Relaxed crystal structures

CrPdAs (P-62m), relaxed in PBE:
{"group": "P-62m", "cell": {"a": 6.703, "c": 3.633}, "sites": [["Cr", "3g", 0.6056, 0, 0.5], ["Pd", "3f", 0.2688, 0, 0], ["As", "2c", "1/3", "2/3", 0], ["As", "1b", 0, 0, 0.5]]}

Na2CrAs2 (I-42d), relaxed in r2SCAN:
{"group": "I-42d", "cell": {"a": 6.295, "c": 11.661}, "sites": [["Cr", "4a", 0, 0, 0], ["As", "8d", 0.1684, 0.25, 0.125], ["Na", "8d", 0.6427, 0.25, 0.125]]}
